Relaxed structures from a DFT study of these cases:
- an O vacancy with added H near the interface of amorphous HfO2 on amorphous InGa3Zn2O8
- an O vacancy near the interface of amorphous HfO2 on amorphous InGa3Zn2O8

They can include metastable forms and reference structures, such as a clean host or a free molecule. Learned potentials proposed many of the starting structures, and made any amorphous part.

A periodic cell (Ga30HHf40In10O159Zn20, charge +3), relaxed in HSE06:
260
Lattice="11 0 0 0 11 0 0 0 25.96" pbc="T T T"
O 6.356 8.369 -0.002
O 0.702 1.319 0.334
Ga 1.886 9.331 0.571
Ga 0.98 4.462 0.666
O 4.396 10.989 0.665
O 4.583 5.71 0.771
In 9.562 2.507 0.936
O 10.575 5.772 0.899
O 0.49 8.148 0.908
O 3.53 8.449 0.906
Zn 4.873 1.884 1.022
O 7.86 9.846 1.315
O 7.267 5.869 1.713
Zn 7.405 0.713 1.755
Zn 7.16 7.945 1.769
In 9.931 9.75 1.771
O 2.006 5.527 1.864
O 1.185 10.415 1.939
Ga 1.47 1.364 2.039
Zn 5.761 4.633 2.086
Ga 4.594 9.799 2.102
O 3.233 2.066 2.181
O 6.231 2.713 2.207
O 0.718 3.226 2.209
O 9.434 0.902 2.33
Ga 0.623 6.807 2.283
O 9.095 7.693 2.4
O 8.964 3.779 2.541
In 3.572 6.825 2.48
Ga 8.912 5.666 2.671
Zn 2.906 3.826 2.906
O 5.317 8.123 2.881
O 5.893 0.079 2.961
O 1.813 7.924 3.152
O 4.383 5.029 3.514
O 10.654 5.856 3.55
O 3.466 10.223 3.511
Zn 7.576 2.951 3.622
Zn 4.146 1.06 3.715
Ga 1.625 9.73 3.687
Ga 0.287 4.16 3.797
O 10.317 9.729 3.915
O 1.2 0.957 3.962
In 10.114 0.886 4.352
O 8.235 6.095 4.427
In 9.069 8.06 4.494
Ga 6.805 10.761 4.521
O 1.966 4.358 4.625
Ga 5.495 7.972 4.75
O 8.049 1.157 4.777
O 7.126 9.001 4.77
O 3.559 7.091 4.916
O 10.373 3.084 4.956
O 3.708 2.192 5.165
Ga 3.49 5.261 5.206
O 6.819 3.56 5.323
O 1.653 9.482 5.546
Ga 7.254 5.303 5.719
O 5.923 6.559 5.824
O 5.85 0.553 5.889
In 1.866 1.606 5.869
Ga 2.842 8.264 6.107
Zn 4.998 3.102 6.208
O 10.82 0.512 6.41
O 9.769 8.112 6.429
O 4.635 8.932 6.368
Ga 7.391 1.696 6.524
Zn 0.036 9.529 6.606
Ga 10.405 3.719 6.682
O 4 4.696 6.886
Ga 4.737 10.677 7.029
O 3.018 0.32 7.272
O 8.957 2.704 7.349
O 0.959 2.867 7.262
O 10.525 5.434 7.266
O 8.172 0.168 7.517
O 7.895 5.51 7.474
Zn 5.77 7.498 7.485
O 6.227 2.606 7.674
Ga 9.071 6.963 7.661
O 2.105 7.607 7.661
Ga 9.791 1.028 7.847
Zn 1.101 5.982 8.018
O 7.462 8.136 8.197
O 0.489 9.908 8.604
O 5.65 10.745 8.647
Ga 7.36 9.923 8.654
Ga 4.173 4.825 8.791
Ga 2.21 10.611 8.752
Zn 1.758 2.833 8.924
In 7.627 3.821 8.851
O 4.577 6.893 8.911
Zn 5.357 1.759 9.187
O 3.71 3.035 9.191
O 10.083 7.304 9.283
Ga 2.907 7.624 9.374
O 2.407 5.645 9.494
O 3.405 9.454 9.529
O 9.978 1.315 9.607
O 5.895 4.802 9.637
O 1.936 0.966 9.93
Ga 0.021 8.777 9.95
O 7.267 2.165 10.184
O 9.055 4.422 10.243
O 8.463 10.128 10.236
In 6.144 6.741 10.353
O 6.095 8.916 10.543
Ga 9.496 6.138 10.649
O 1.144 3.402 10.678
O 1.499 7.915 10.658
Ga 4.703 10.151 10.718
Zn 0.324 0.586 10.824
Ga 8.531 0.954 10.832
O 4.729 1.048 10.956
O 8.065 7.144 11.168
In 3.02 2.252 11.286
Ga 1.827 5.132 11.291
Ga 7.705 8.963 11.458
O 10.961 5.622 11.621
In 10.272 3.428 11.725
O 3.425 4.247 11.737
O 0.004 9.687 11.7
Zn 6.196 2.228 11.841
O 10.007 1.337 12.133
O 5.216 6.643 12.193
O 7.324 0.701 12.344
O 4.254 9.666 12.432
Ga 1.009 8.085 12.53
Ga 4.765 4.983 12.7
O 2.005 6.431 12.823
O 2.193 1.168 12.934
O 5.776 3.519 13.133
Zn 5.454 8.342 13.204
O 7.336 9.06 13.228
O 0.943 3.744 13.283
Zn 10.465 10.762 13.311
O 9.329 4.342 13.439
O 10.408 7.52 13.442
Zn 2.906 10.443 13.479
Hf 0.011 5.561 13.831
O 1.877 8.703 14.09
Hf 7.163 0.342 14.265
Zn 8.846 8.274 14.316
Hf 1.356 2.227 14.452
O 4.17 5.169 14.492
O 9.024 10.431 14.621
Hf 3.043 6.886 14.672
O 5.401 1.565 14.995
O 4.787 7.943 14.987
O 0.61 0.122 15.05
O 10.493 2.438 15.172
Hf 5.247 3.606 15.234
O 1.545 5.645 15.209
O 8.101 1.78 15.302
H 3.799 9.463 15.347
Hf 8.823 3.843 15.379
O 3.283 10.299 15.45
O 6.939 4.633 15.546
O 6.123 10.189 15.479
O 10.082 5.432 15.653
O 2.727 2.715 15.768
Hf 9.795 0.781 16.021
O 8.054 7.799 15.993
Hf 1.265 9.361 16.291
Hf 6.204 8.438 16.536
Hf 4.778 0.383 16.554
O 2.566 7.624 16.556
O 10.93 7.808 16.678
Hf 0.685 5.891 17.012
O 0.385 3.712 17.168
O 5.249 3.69 17.237
O 10.365 10.169 17.312
O 8.558 4.037 17.447
O 5.494 6.856 17.555
Hf 2.148 3.01 17.736
O 4.83 9.531 17.66
O 6.222 0.956 17.77
O 9.544 1.579 17.842
Hf 6.87 5.25 17.767
Hf 9.155 8.239 17.755
O 2.206 9.884 17.894
O 3.675 1.526 17.973
O 2.372 5.019 17.989
O 7.496 9.404 18.014
Hf 3.601 7.918 18.428
O 1.164 1.379 18.508
O 8.256 6.588 18.562
Hf 10.092 3.418 18.742
O 10.794 5.572 18.858
Hf 5.447 2.57 18.968
O 1.685 7.469 19.098
Hf 10.356 0.229 19.151
Hf 2.831 0.197 19.431
Hf 6.733 10.834 19.437
O 6.306 4.45 19.473
O 10.123 8.26 19.538
O 3.874 6.332 19.726
O 7.139 1.903 19.939
Hf 1.811 5.563 19.944
O 1.072 3.618 19.959
O 3.566 9.286 20.032
O 4.829 0.778 20.075
O 8.96 4.298 20.137
O 8.649 10.624 20.146
O 0.926 10.536 20.24
O 10.108 1.899 20.337
O 4.246 3.312 20.437
Hf 9.461 6.28 20.397
Hf 0.884 8.568 20.651
O 2.483 1.432 21.086
O 6.338 9.661 21.061
Hf 4.714 5.207 21.252
O 0.387 6.571 21.285
O 8.146 7.529 21.315
Hf 7.668 3.265 21.351
Hf 0.701 2.186 21.474
O 2.667 5.426 21.763
Hf 4.476 8.927 21.891
Hf 8.293 9.47 21.881
O 6.588 4.81 22.026
Hf 4.279 1.896 22.062
O 5.355 7.07 22.052
O 2.38 8.265 22.053
O 10.407 9.228 22.052
O 9.038 5.428 22.337
O 6.257 2.09 22.516
O 4.263 10.85 22.529
O 4.247 3.886 22.942
Hf 7.297 6.553 22.944
O 8.699 2.742 22.989
O 0.515 3.389 23.029
Hf 1.724 6.628 23.129
O 0.545 0.847 23.182
O 7.377 8.563 23.528
O 8.825 10.659 23.491
Hf 10.841 10.059 23.817
Hf 9.733 4.33 23.893
O 3.248 1.643 24.011
O 4.33 8.833 24.024
O 0.63 8.163 24.104
O 0.267 5.731 24.248
Hf 7.131 2.102 24.403
O 3.215 6.263 24.416
O 5.909 5.872 24.526
O 6.15 0.206 24.613
Hf 1.335 2.144 24.625
Hf 4.01 10.78 24.569
O 8.659 6.34 24.67
Hf 4.191 4.41 24.831
O 1.993 10.277 24.976
Hf 7.62 9.889 25.143
O 8.205 3.73 25.252
O 5.505 2.942 25.399
Hf 10.368 7.197 25.363
Hf 4.737 7.386 25.381
O 10.785 3.446 25.499
O 9.696 9.282 25.453
O 2.398 3.744 25.562
Zn 7.348 5.362 25.832
O 8.191 1.12 25.877

A periodic cell (Ga30HHf40In10O159Zn20, charge +3), relaxed in HSE06:
260
Lattice="11 0 0 0 11 0 0 0 25.96" pbc="T T T"
O 0.72 1.305 0.324
Ga 0.933 4.77 0.267
Ga 1.887 9.331 0.573
O 4.582 5.722 0.747
O 4.358 10.998 0.662
O 0.599 8.044 0.841
O 3.544 8.465 0.904
Zn 4.839 1.899 1.015
In 9.731 2.487 1.049
O 10.369 5.807 0.955
O 7.787 9.938 1.316
Zn 7.362 0.831 1.73
O 1.921 5.529 1.698
O 7.255 5.881 1.716
Zn 7.144 7.981 1.792
In 9.863 9.816 1.813
O 1.117 10.381 1.931
Ga 1.458 1.341 2.067
Zn 5.757 4.622 2.089
Ga 4.575 9.814 2.11
O 3.211 2.068 2.168
O 6.263 2.685 2.182
O 0.649 3.109 2.263
Ga 0.596 6.793 2.285
O 9.419 0.892 2.397
In 3.541 6.817 2.442
O 9.091 7.78 2.365
O 8.975 3.772 2.572
Ga 8.944 5.669 2.582
Zn 2.732 3.874 2.721
O 5.296 8.123 2.87
O 5.842 0.099 2.969
O 1.8 7.898 3.15
O 4.293 4.997 3.418
O 3.419 10.227 3.491
Zn 7.584 2.955 3.643
O 10.646 5.849 3.56
Zn 4.109 1.075 3.707
Ga 1.587 9.719 3.703
Ga 0.195 4.108 3.774
O 1.205 0.876 4.001
O 10.316 9.717 3.957
In 10.109 0.87 4.411
O 8.23 6.11 4.362
In 9.06 8.048 4.49
Ga 6.782 10.754 4.498
O 1.914 4.32 4.551
Ga 5.484 7.956 4.73
O 7.115 8.994 4.737
O 8.031 1.138 4.814
O 3.553 7.03 4.905
O 10.326 3.05 4.988
Ga 3.439 5.185 5.14
O 3.721 2.159 5.199
O 6.776 3.604 5.276
O 1.641 9.42 5.556
Ga 7.272 5.315 5.673
O 5.943 6.563 5.804
O 5.857 0.491 5.918
In 1.877 1.585 5.88
Ga 2.83 8.197 6.096
Zn 5.032 3.107 6.182
O 10.823 0.478 6.449
O 9.734 8.092 6.443
O 4.615 8.896 6.356
Ga 7.389 1.575 6.58
Zn 0.032 9.488 6.615
Ga 10.391 3.677 6.709
O 3.977 4.677 6.848
Ga 4.716 10.633 7.036
O 3.006 0.283 7.285
O 0.969 2.855 7.263
O 10.526 5.397 7.284
O 8.956 2.643 7.381
O 7.91 5.468 7.438
Zn 5.747 7.479 7.458
O 8.183 0.095 7.567
O 6.237 2.566 7.659
Ga 9.087 6.906 7.659
O 2.094 7.577 7.668
Ga 9.801 0.974 7.891
Zn 1.114 5.939 8.012
O 7.425 8.065 8.262
O 0.478 9.88 8.619
Ga 7.336 9.864 8.698
O 5.635 10.708 8.659
In 7.632 3.784 8.833
Ga 4.175 4.808 8.754
Ga 2.2 10.577 8.764
Zn 1.765 2.799 8.926
O 4.566 6.871 8.893
Zn 5.347 1.743 9.179
O 3.716 3.023 9.188
O 10.081 7.275 9.286
Ga 2.899 7.596 9.379
O 2.408 5.621 9.498
O 3.397 9.425 9.549
O 9.989 1.287 9.643
O 5.905 4.786 9.592
O 1.938 0.942 9.936
Ga 0.011 8.748 9.963
O 7.268 2.132 10.187
O 9.05 4.389 10.239
In 6.182 6.734 10.279
O 8.475 10.099 10.254
Ga 9.498 6.103 10.643
O 6.105 8.91 10.574
O 1.146 3.375 10.679
O 1.492 7.889 10.671
Ga 4.699 10.145 10.722
Zn 0.34 0.56 10.862
Ga 8.531 0.928 10.853
O 4.732 1.038 10.953
O 8.074 7.111 11.173
In 3.022 2.234 11.295
Ga 1.822 5.101 11.284
Ga 7.737 8.927 11.472
O 10.956 5.584 11.62
In 10.271 3.398 11.724
O 10.995 9.664 11.715
Zn 6.198 2.206 11.841
O 3.418 4.229 11.757
O 5.239 6.618 12.13
O 10.002 1.316 12.156
O 7.325 0.688 12.376
Ga 1.017 8.087 12.54
O 4.274 9.672 12.451
Ga 4.786 4.972 12.674
O 1.986 6.399 12.83
O 2.209 1.152 12.933
O 5.772 3.503 13.13
Zn 5.497 8.309 13.08
O 7.356 9.014 13.235
O 0.932 3.712 13.29
Zn 10.438 10.743 13.33
O 9.325 4.321 13.446
O 10.422 7.503 13.444
Zn 2.997 10.462 13.584
Hf 10.996 5.534 13.823
O 1.921 8.666 14.091
Hf 7.141 0.349 14.299
Zn 8.872 8.27 14.327
Hf 1.363 2.192 14.455
O 4.232 5.226 14.48
Hf 2.98 6.827 14.662
O 8.992 10.425 14.653
O 4.779 8.021 14.934
O 0.568 0.115 15.019
O 5.398 1.556 15.008
H 4.355 8.89 15.085
O 10.503 2.432 15.201
Hf 5.252 3.602 15.237
O 1.542 5.601 15.217
O 8.098 1.78 15.322
Hf 8.834 3.829 15.396
O 6.951 4.617 15.546
O 6.094 10.153 15.489
O 3.172 10.443 15.518
O 10.081 5.437 15.653
O 2.725 2.76 15.755
Hf 9.793 0.772 16.039
O 8.117 7.82 16.021
Hf 1.403 9.422 16.26
Hf 4.684 0.337 16.524
O 2.632 7.634 16.543
O 0.001 7.822 16.668
Hf 6.344 8.52 16.683
Hf 0.679 5.888 17.021
O 0.379 3.727 17.186
O 5.233 3.733 17.23
O 10.4 10.187 17.338
O 8.568 4.053 17.462
O 5.537 6.895 17.523
Hf 2.156 3.026 17.722
O 6.186 0.964 17.766
Hf 6.898 5.278 17.766
Hf 9.28 8.256 17.751
O 4.887 9.555 17.751
O 9.552 1.594 17.858
O 2.271 9.868 17.935
O 3.67 1.55 17.976
O 2.373 5.035 17.988
O 7.586 9.443 18.032
Hf 3.612 7.95 18.434
O 1.175 1.399 18.51
O 8.288 6.625 18.554
Hf 10.099 3.435 18.761
Hf 5.444 2.585 18.936
O 10.806 5.607 18.866
O 1.708 7.488 19.119
Hf 10.363 0.248 19.171
Hf 2.837 0.23 19.449
Hf 6.724 10.878 19.427
O 6.321 4.471 19.459
O 10.171 8.285 19.558
O 3.902 6.347 19.711
O 7.138 1.922 19.92
O 1.07 3.652 19.974
Hf 1.836 5.585 19.95
O 4.827 0.807 20.091
O 3.534 9.299 20.084
O 8.978 4.333 20.164
O 0.949 10.567 20.242
O 8.645 10.667 20.152
O 10.117 1.927 20.352
O 4.264 3.336 20.428
Hf 9.487 6.318 20.407
Hf 0.94 8.607 20.674
O 2.486 1.474 21.107
O 6.342 9.688 21.053
Hf 4.751 5.227 21.238
Hf 7.675 3.26 21.337
O 0.419 6.598 21.303
O 8.162 7.572 21.306
Hf 0.707 2.238 21.492
O 2.696 5.466 21.769
Hf 4.507 8.956 21.902
Hf 8.304 9.51 21.873
O 6.644 4.845 22.003
O 5.378 7.094 22.034
O 10.418 9.323 22.017
Hf 4.299 1.919 22.057
O 2.39 8.289 22.127
O 9.122 5.516 22.364
O 6.287 2.109 22.521
O 4.292 10.88 22.539
O 4.29 3.909 22.923
Hf 7.315 6.595 22.938
O 8.744 2.772 22.966
O 0.533 3.459 23.04
Hf 1.724 6.645 23.139
O 0.544 0.891 23.187
O 7.381 8.604 23.523
O 8.835 10.678 23.517
Hf 10.836 10.1 23.816
Hf 9.708 4.354 23.896
O 3.246 1.653 24.015
O 0.471 8.129 24.011
O 4.369 8.864 24.03
Hf 7.159 2.152 24.423
O 3.224 6.308 24.408
O 0.397 5.717 24.527
O 5.905 5.908 24.498
Hf 1.341 2.17 24.633
Hf 4.001 10.8 24.574
O 6.157 0.244 24.66
O 8.65 6.391 24.654
Hf 4.223 4.441 24.811
O 1.977 10.227 24.944
O 8.138 3.833 25.142
Hf 7.609 9.929 25.156
O 5.495 2.961 25.407
Hf 10.295 7.291 25.41
Hf 4.751 7.414 25.381
O 10.756 3.447 25.495
O 2.402 3.792 25.477
O 9.717 9.354 25.529
Zn 7.331 5.432 25.829
O 8.253 1.222 25.889
O 6.4 8.354 25.95

A periodic cell (Ga30HHf40In10O159Zn20, charge +2, net moment 1 μB), relaxed in HSE06:
260
Lattice="11 0 0 0 11 0 0 0 25.96" pbc="T T T"
Ga 0.814 4.873 0.169
O 0.589 1.329 0.334
Ga 1.795 9.348 0.531
O 4.29 0.005 0.658
O 4.488 5.777 0.694
O 0.55 8.022 0.789
O 10.221 5.842 0.941
O 3.449 8.487 0.907
Zn 4.734 1.912 0.976
In 9.678 2.47 1.076
O 7.646 9.999 1.31
O 1.797 5.541 1.631
Zn 7.25 0.883 1.728
O 7.158 5.877 1.68
Zn 7.045 7.994 1.771
In 9.736 9.849 1.8
O 0.996 10.36 1.898
Zn 5.693 4.595 2.023
Ga 1.36 1.295 2.075
O 3.106 2.044 2.148
Ga 4.508 9.805 2.104
O 6.175 2.641 2.161
O 0.523 3.029 2.313
Ga 0.48 6.779 2.258
O 9.008 7.823 2.284
O 9.316 0.874 2.432
In 3.459 6.822 2.396
Ga 8.848 5.618 2.511
O 8.86 3.731 2.592
Zn 2.555 3.873 2.563
O 5.247 8.108 2.867
O 5.748 0.088 3.019
O 1.688 7.849 3.155
O 4.194 4.929 3.259
O 3.312 10.219 3.438
O 10.527 5.811 3.533
Zn 4.038 1.079 3.672
Zn 7.453 2.939 3.67
Ga 1.496 9.675 3.665
Ga 0.086 4.065 3.803
O 1.131 0.766 4.009
O 10.265 9.665 3.957
O 8.093 6.107 4.261
In 10.04 0.811 4.436
O 1.829 4.322 4.413
In 9.01 7.986 4.42
Ga 6.714 10.681 4.502
Ga 5.498 7.835 4.735
O 7.094 8.922 4.706
O 3.59 6.973 4.781
O 7.975 1.051 4.894
O 10.258 2.939 4.999
Ga 3.403 5.096 4.955
O 6.547 3.675 5.175
O 3.71 1.949 5.311
O 1.663 9.369 5.533
Ga 7.286 5.261 5.647
In 1.904 1.174 5.919
O 5.964 6.494 5.904
O 5.901 0.275 6.044
Ga 2.822 8.086 6.024
Zn 4.948 3.078 6.256
O 9.847 7.821 6.308
O 4.591 8.749 6.354
O 10.749 0.281 6.465
Zn 0.015 9.316 6.535
Ga 7.444 1.269 6.711
O 3.664 4.628 6.704
Ga 10.513 3.323 6.757
O 0.087 5.027 7.096
Ga 4.686 10.449 7.081
O 8.316 5.162 7.229
O 1.05 2.461 7.323
Ga 9.78 6.32 7.302
O 2.974 0.022 7.366
O 9.1 2.327 7.514
Zn 1.968 5.295 7.506
Zn 5.521 7.3 7.55
O 6.335 2.468 7.586
O 2.208 7.316 7.572
O 8.237 10.838 7.753
Ga 9.921 0.657 8.083
O 7.087 7.951 8.527
O 0.419 9.717 8.552
O 5.54 10.591 8.722
In 7.764 3.618 8.771
Zn 1.917 2.56 8.944
Ga 7.229 9.723 8.917
Ga 2.168 10.315 8.857
O 10.18 6.888 9.025
Zn 5.46 1.599 9.14
O 4.587 6.671 9.142
O 3.889 2.882 9.155
Ga 2.815 7.361 9.371
Ga 4.318 4.698 9.47
O 2.451 5.428 9.549
O 6.206 4.734 9.643
O 3.429 9.197 9.608
Ga 10.788 8.492 9.786
O 10.021 0.883 9.937
O 2.023 0.736 9.973
O 9.409 3.944 10.046
O 7.297 1.969 10.091
In 6.56 6.773 10.221
Ga 9.81 5.683 10.356
Ga 8.332 0.498 10.639
O 1.352 7.832 10.554
O 1.41 3.146 10.733
Ga 4.699 10.041 10.745
O 6.459 9.194 10.754
O 9.435 9.133 10.862
O 4.914 0.914 10.999
Zn 0.529 0.339 11.139
O 8.402 6.478 11.19
In 3.221 2.08 11.266
O 3.818 4.242 11.421
Ga 1.988 4.9 11.38
H 6.921 9.569 11.514
O 0.134 5.307 11.567
Zn 6.385 2.158 11.797
In 10.448 3.191 11.75
O 5.498 6.651 11.985
Ga 9.009 7.919 12.194
O 0.75 9.852 12.314
O 7.598 0.635 12.415
O 4.452 9.409 12.44
Ga 5.058 5.016 12.529
Ga 1.286 8.088 12.462
O 10.851 1.402 12.715
O 2.212 6.375 12.78
O 6.172 3.623 12.928
O 2.759 1.039 12.979
O 10.589 7.406 13.073
O 1.468 3.793 13.241
Zn 5.763 8.153 13.232
O 7.743 8.098 13.471
O 9.834 4.107 13.621
Zn 3.25 10.231 13.619
Zn 10.497 10.473 13.577
Hf 0.286 5.529 13.749
Hf 1.437 2.018 14.088
O 2.1 8.493 14.21
O 4.452 5.174 14.319
Hf 7.287 0.657 14.409
Zn 8.321 6.777 14.8
Hf 3.232 6.851 14.761
O 8.976 10.629 14.778
O 5.602 1.906 14.874
O 4.983 7.85 14.997
Hf 5.849 3.919 15.055
O 7.507 4.959 15.143
O 0.62 10.978 15.186
O 8.368 2.093 15.347
O 1.649 5.636 15.318
O 10.091 5.902 15.436
O 6.051 10.462 15.382
O 3.292 10.462 15.541
O 2.828 2.321 15.567
O 0.087 2.436 15.597
Hf 9.316 3.96 15.714
Hf 9.934 0.85 16.147
Hf 4.453 0.915 16.239
Hf 1.557 9.434 16.183
O 7.759 7.584 16.44
Hf 6.077 8.772 16.59
O 2.654 7.604 16.65
O 10.935 8.091 16.709
O 5.562 4.022 17.024
O 10.976 4.184 17.097
Hf 0.713 6.226 17.073
Hf 1.768 3.031 17.187
O 8.446 4.407 17.518
O 10.088 10.39 17.531
O 5.897 1.201 17.636
O 5.349 7.159 17.671
Hf 9.119 8.481 17.805
O 3.477 1.948 17.93
O 9.465 1.887 17.868
Hf 6.85 5.708 17.92
O 7.471 9.695 17.894
O 2.182 10.068 17.905
O 2.183 4.868 18.019
O 4.892 9.717 17.997
O 0.994 1.703 18.434
Hf 3.587 8.092 18.514
Hf 5.273 2.877 18.812
O 8.18 6.903 18.845
Hf 9.97 3.714 18.887
O 10.702 5.824 18.89
O 1.592 7.546 19.015
Hf 10.035 0.46 19.264
Hf 6.375 10.958 19.255
Hf 2.642 0.505 19.351
O 6.036 4.813 19.462
O 10.096 8.477 19.572
O 3.742 6.478 19.749
O 6.886 2.13 19.802
Hf 1.722 5.655 19.948
O 4.598 0.946 20
O 3.189 9.462 20.137
O 8.331 10.833 20.125
O 0.67 3.902 20.235
O 8.746 4.562 20.188
O 0.741 10.824 20.17
O 9.829 2.129 20.441
O 4.19 3.458 20.443
Hf 9.435 6.519 20.485
Hf 0.917 8.812 20.572
O 6.118 9.777 20.962
O 2.316 1.669 21.096
Hf 4.675 5.338 21.232
Hf 7.553 3.301 21.314
O 0.379 6.816 21.285
O 8.073 7.734 21.375
Hf 0.509 2.335 21.537
O 2.575 5.561 21.775
Hf 8.086 9.669 21.84
Hf 4.338 9.075 21.893
O 10.272 9.525 21.945
Hf 4.17 2.033 22.008
O 6.583 4.933 22.004
O 5.261 7.209 22.02
O 2.252 8.444 22.171
O 9.083 5.678 22.421
O 6.181 2.175 22.501
O 4.174 10.996 22.523
O 8.643 2.845 22.947
O 4.199 3.993 22.91
Hf 7.2 6.709 22.939
O 0.418 3.518 23.112
Hf 1.591 6.776 23.099
O 0.411 0.966 23.212
O 7.172 8.743 23.5
O 8.67 10.776 23.517
Hf 10.661 10.181 23.769
Hf 9.596 4.419 23.89
O 3.127 1.741 24.02
O 0.271 8.218 23.967
O 4.255 8.963 24.013
Hf 7.055 2.232 24.413
O 5.767 5.992 24.45
O 3.081 6.391 24.4
O 0.265 5.812 24.511
Hf 3.892 10.897 24.562
O 6.041 0.343 24.667
Hf 1.225 2.22 24.652
O 8.476 6.549 24.679
Hf 4.097 4.518 24.794
O 1.898 10.291 24.94
O 7.995 3.938 25.086
Hf 7.465 9.996 25.155
Hf 4.626 7.489 25.336
O 5.379 3.04 25.412
Hf 10.15 7.382 25.41
O 10.633 3.509 25.516
O 2.287 3.85 25.469
O 9.582 9.432 25.533
Zn 7.176 5.521 25.781
O 8.158 1.315 25.889
O 6.283 8.399 25.947
